Relaxed structures: P63/mmc Ti(0001) on Pmmn Cu3Al(100)

6 cells of Ti(0001) on 2 of Cu3Al(100), with [1-100] along [010]; the film is strained by +2.4% and +0.4% in the plane and −0.9% along its normal. The learned potential PET-MAD placed the film on the substrate, for up to three pairs of terminations. DFT then relaxed up to 6 Å on each side of the interface, with the rest of the substrate held and the rest of the film rigid, and the same atoms of each slab alone.

The interface (Al12Cu36Ti30), relaxed in r2SCAN+rVV10:
78
Lattice="0 5.0961 0 -8.9964 0 0 0 0 35.84" pbc="T T F"
Al -5.239 2.546 7.007
Al -0.741 2.546 7.007
Cu -7.488 1.272 7.099
Cu -2.99 1.272 7.099
Cu -7.492 3.82 7.1
Cu -2.994 3.82 7.1
Cu -5.243 5.094 7.099
Cu -0.745 5.094 7.099
Al -8.262 0 9.164
Al -3.764 0 9.164
Cu -6.018 1.283 9.174
Cu -1.52 1.283 9.174
Cu -8.276 2.546 9.177
Cu -3.778 2.546 9.177
Cu -6.02 3.812 9.172
Cu -1.522 3.812 9.172
Cu -7.493 1.27 11.243
Cu -2.995 1.27 11.243
Al -5.253 2.549 11.245
Al -0.755 2.549 11.245
Cu -7.493 3.824 11.243
Cu -2.994 3.824 11.243
Cu -5.249 5.095 11.24
Cu -0.75 5.095 11.24
Al -3.77 0.013 13.332
Cu -6.041 1.275 13.331
Cu -1.519 1.268 13.33
Cu -3.759 2.543 13.321
Cu -8.258 2.556 13.318
Cu -6.017 3.814 13.329
Cu -1.543 3.809 13.33
Al -8.269 5.089 13.328
Cu -5.247 0.014 15.413
Cu -7.526 1.278 15.402
Cu -2.937 1.292 15.438
Al -5.215 2.514 15.411
Al -0.72 2.562 15.408
Cu -7.437 3.824 15.429
Cu -3.03 3.837 15.404
Cu -0.749 5.059 15.41
Al -3.744 0.093 17.494
Cu -1.344 1.243 17.492
Cu -6.159 1.284 17.496
Cu -5.85 3.805 17.497
Cu -1.654 3.759 17.499
Al -8.24 5.048 17.497
Cu -3.759 2.524 17.595
Cu -8.252 2.636 17.572
Ti -5.17 1.386 19.779
Ti -2.336 1.404 19.775
Ti -6.821 3.994 19.791
Ti -0.686 3.993 19.788
Ti -8.258 1.392 19.854
Ti -3.758 3.9 19.888
Ti -6.717 2.239 21.997
Ti -0.797 2.24 21.999
Ti -5.293 4.785 22.02
Ti -2.219 4.786 22.015
Ti -3.757 2.176 22.07
Ti -8.255 4.747 22.077
Ti -8.256 1.396 24.323
Ti -5.257 1.396 24.323
Ti -2.259 1.396 24.323
Ti -6.757 3.944 24.323
Ti -3.758 3.944 24.323
Ti -0.759 3.944 24.323
Ti -6.756 2.202 26.662
Ti -3.757 2.202 26.662
Ti -0.759 2.202 26.662
Ti -8.256 4.75 26.662
Ti -5.257 4.75 26.662
Ti -2.258 4.75 26.662
Ti -8.267 1.384 28.813
Ti -5.268 1.384 28.813
Ti -2.269 1.384 28.813
Ti -6.768 3.932 28.813
Ti -3.769 3.932 28.813
Ti -0.77 3.932 28.813

The strained slab of P63/mmc Ti(0001) alone (Ti30), relaxed in r2SCAN+rVV10:
30
Lattice="0 5.0961 0 -8.9964 0 0 0 0 22.4" pbc="T T F"
Ti -8.255 1.411 6.746
Ti -5.256 1.411 6.741
Ti -2.256 1.412 6.74
Ti -6.754 3.957 6.74
Ti -3.755 3.959 6.745
Ti -0.757 3.958 6.739
Ti -6.755 2.212 8.874
Ti -3.757 2.209 8.873
Ti -0.761 2.213 8.873
Ti -8.256 4.758 8.873
Ti -5.259 4.76 8.873
Ti -2.256 4.761 8.873
Ti -8.255 1.4 11.201
Ti -5.256 1.4 11.201
Ti -2.257 1.4 11.201
Ti -6.755 3.948 11.201
Ti -3.756 3.948 11.201
Ti -0.758 3.948 11.201
Ti -6.755 2.206 13.54
Ti -3.756 2.206 13.54
Ti -0.757 2.206 13.54
Ti -8.254 4.754 13.54
Ti -5.255 4.754 13.54
Ti -2.256 4.754 13.54
Ti -8.265 1.388 15.691
Ti -5.267 1.388 15.691
Ti -2.268 1.388 15.691
Ti -6.766 3.936 15.691
Ti -3.767 3.936 15.691
Ti -0.768 3.936 15.691
